Relaxed structures: V8Au

Films of V8Au with (101) faces were cut to different thicknesses. Each has the bulk's composition, and bare surfaces. Indices refer to the conventional cell of the ordered crystal (I4/mmm). On the cubic axes of the simpler crystal in which V and Au aren't told apart, (101) is of the type {310}. The in-plane lattice was held at the bulk's, and all atoms relaxed.

V8Au (I4/mmm), relaxed in r2SCAN+D3(BJ)-ATM:
{"group": "I4/mmm", "cell": {"a": 8.895, "c": 3.076}, "sites": [["Au", "2a", 0, 0, 0], ["V", "8h", 0.1744, 0.1744, 0.5], ["V", "8i", 0, 0.3354, 0]]}

The (101) surface of V8Au (I4/mmm), 5.8 Å film, relaxed in r2SCAN:
18
Lattice="6.4953 -0.0008 0 -0.3659 6.485 0 0 0 17.8304" pbc="T T F"
V 1.91 0.445 6.751
V 3.853 2.497 6.773
V 5.793 4.552 6.751
Au 5.778 0.678 7.206
V 1.408 2.828 7.474
V 3.385 4.919 7.474
V 0.98 5.213 8.45
V 3.345 0.898 8.487
V 5.421 3.094 8.487
V 0.96 1.172 9.343
V 5.013 5.46 9.343
V 2.959 3.342 9.381
V 0.554 3.635 10.356
V 2.531 5.727 10.356
Au 5.023 1.391 10.625
V 2.395 1.625 11.079
V 4.642 4.002 11.079
V 0.086 6.058 11.057

The (101) surface of V8Au (I4/mmm), 5.8 Å film, relaxed in PBEsol:
18
Lattice="6.4527 0 0 -0.3626 6.4425 0 0 0 17.8304" pbc="T T F"
V 1.899 0.438 6.755
V 3.801 2.507 6.814
V 5.759 4.522 6.755
Au 5.728 0.685 7.203
V 1.387 2.794 7.49
V 3.379 4.901 7.49
V 0.972 5.181 8.425
V 3.328 0.896 8.508
V 5.383 3.069 8.508
V 0.948 1.161 9.323
V 4.984 5.43 9.323
V 2.943 3.318 9.405
V 0.535 3.598 10.341
V 2.527 5.706 10.341
Au 5.001 1.372 10.627
V 0.113 5.993 11.017
V 2.378 1.619 11.076
V 4.608 3.977 11.076

The (101) surface of V8Au (I4/mmm), 8.7 Å film, relaxed in r2SCAN:
27
Lattice="6.4953 -0.0008 0 -0.3659 6.485 0 0 0 20.7224" pbc="T T F"
V 1.867 0.335 6.736
V 3.761 2.584 6.743
V 5.9 4.601 6.736
Au 5.766 0.688 7.256
V 1.399 2.788 7.52
V 3.424 4.93 7.52
V 3.302 0.898 8.384
V 5.418 3.137 8.384
V 1.005 5.189 8.464
V 1.015 1.155 9.348
V 5.033 5.406 9.348
V 3.019 3.285 9.426
Au 5.035 1.38 10.361
V 0.59 3.549 10.361
V 2.619 5.696 10.361
V 0.19 5.96 11.296
V 2.56 1.605 11.374
V 4.671 3.838 11.374
V 0.273 1.861 12.338
V 2.204 4.056 12.258
V 4.286 6.107 12.338
V -0.215 4.315 13.203
V 1.81 6.457 13.203
Au 4.304 2.071 13.466
V 6.309 0.175 13.979
V 1.708 2.425 13.986
V 3.805 4.643 13.986

The (101) surface of V8Au (I4/mmm), 8.7 Å film, relaxed in PBEsol:
27
Lattice="6.4527 0 0 -0.3626 6.4425 0 0 0 20.7224" pbc="T T F"
V 1.862 0.299 6.763
V 3.714 2.589 6.781
V 5.896 4.567 6.763
Au 5.726 0.687 7.266
V 1.379 2.761 7.55
V 3.411 4.91 7.55
V 3.288 0.897 8.401
V 5.379 3.11 8.401
V 0.998 5.156 8.489
V 1.009 1.15 9.344
V 4.998 5.371 9.344
V 3.006 3.258 9.447
Au 5.002 1.371 10.361
V 0.582 3.521 10.361
V 2.608 5.664 10.361
V 0.183 5.926 11.275
V 2.543 1.592 11.378
V 4.643 3.814 11.378
V 2.191 4.029 12.233
V 0.264 1.845 12.321
V 4.262 6.075 12.321
V -0.222 4.275 13.172
V 1.81 6.424 13.172
Au 4.279 2.055 13.456
V 6.291 0.153 13.941
V 1.69 2.443 13.96
V 3.746 4.618 13.96

The (101) surface of V8Au (I4/mmm), 11.6 Å film, relaxed in r2SCAN:
36
Lattice="6.4953 -0.0008 0 -0.3659 6.485 0 0 0 23.6144" pbc="T T F"
V 1.865 0.342 6.725
V 3.778 2.568 6.73
V 5.893 4.603 6.725
Au 5.767 0.688 7.246
V 1.405 2.802 7.486
V 3.411 4.924 7.486
V 3.298 0.9 8.379
V 5.416 3.141 8.379
V 1 5.194 8.44
V 1.004 1.152 9.343
V 5.035 5.417 9.343
V 3.005 3.299 9.387
Au 5.044 1.371 10.379
V 0.603 3.545 10.381
V 2.624 5.683 10.381
V 2.511 1.597 11.295
V 4.677 3.887 11.295
V 0.222 5.929 11.321
V 0.333 1.854 12.319
V 2.257 4.006 12.294
V 4.298 6.047 12.319
Au 4.296 2.078 13.236
V -0.145 4.253 13.234
V 1.875 6.39 13.234
V 6.335 0.151 14.227
V 1.84 2.298 14.271
V 3.939 4.518 14.271
V 3.924 0.308 15.235
V 6.042 2.549 15.235
V 1.479 4.741 15.174
V 1.439 0.648 16.129
V 5.563 5.011 16.129
Au 3.573 2.761 16.368
V 5.562 0.881 16.885
V 0.98 3.108 16.889
V 3.081 5.331 16.889

The (101) surface of V8Au (I4/mmm), 11.6 Å film, relaxed in PBEsol:
36
Lattice="6.4527 0 0 -0.3626 6.4425 0 0 0 23.6144" pbc="T T F"
V 1.86 0.312 6.762
V 3.731 2.573 6.775
V 5.883 4.568 6.762
Au 5.726 0.687 7.268
V 1.389 2.778 7.528
V 3.395 4.9 7.528
V 3.283 0.9 8.408
V 5.376 3.114 8.408
V 0.989 5.165 8.475
V 0.995 1.147 9.349
V 5 5.384 9.349
V 2.988 3.275 9.416
Au 5.012 1.362 10.393
V 0.594 3.521 10.394
V 2.608 5.651 10.394
V 2.492 1.585 11.298
V 4.648 3.865 11.298
V 0.217 5.894 11.323
V 0.334 1.843 12.317
V 2.246 3.976 12.292
V 4.269 6.005 12.317
Au 4.267 2.066 13.221
V -0.144 4.219 13.22
V 1.87 6.349 13.22
V 6.291 0.153 14.198
V 1.831 2.28 14.265
V 3.916 4.486 14.265
V 1.475 4.706 15.139
V 3.903 0.314 15.206
V 5.996 2.528 15.206
V 1.437 0.65 16.086
V 5.522 4.971 16.086
Au 3.553 2.741 16.347
V 5.548 0.855 16.839
V 0.966 3.116 16.852
V 3.033 5.303 16.852

The (101) surface of V8Au (I4/mmm), 11.6 Å film, relaxed in r2SCAN+D3(BJ)-ATM:
36
Lattice="6.4753 -0.0007 0 -0.3646 6.465 0 0 0 23.6144" pbc="T T F"
V 1.86 0.342 6.734
V 3.766 2.56 6.742
V 5.874 4.588 6.734
Au 5.747 0.688 7.252
V 1.397 2.794 7.496
V 3.4 4.913 7.496
V 3.288 0.899 8.394
V 5.398 3.131 8.394
V 0.995 5.18 8.451
V 0.999 1.149 9.351
V 2.995 3.289 9.397
V 5.02 5.403 9.351
Au 5.027 1.368 10.384
V 0.6 3.533 10.385
V 2.616 5.667 10.385
V 2.504 1.592 11.298
V 4.662 3.875 11.298
V 0.221 5.912 11.322
V 0.332 1.848 12.316
V 2.251 3.993 12.292
V 4.285 6.029 12.316
Au 4.284 2.071 13.23
V -0.145 4.238 13.229
V 1.871 6.371 13.229
V 6.316 0.15 14.217
V 1.837 2.291 14.263
V 3.927 4.501 14.263
V 3.913 0.307 15.221
V 6.024 2.54 15.221
V 1.476 4.725 15.163
V 1.439 0.646 16.118
V 5.547 4.991 16.118
Au 3.564 2.751 16.362
V 5.545 0.879 16.873
V 0.976 3.098 16.88
V 3.073 5.316 16.88
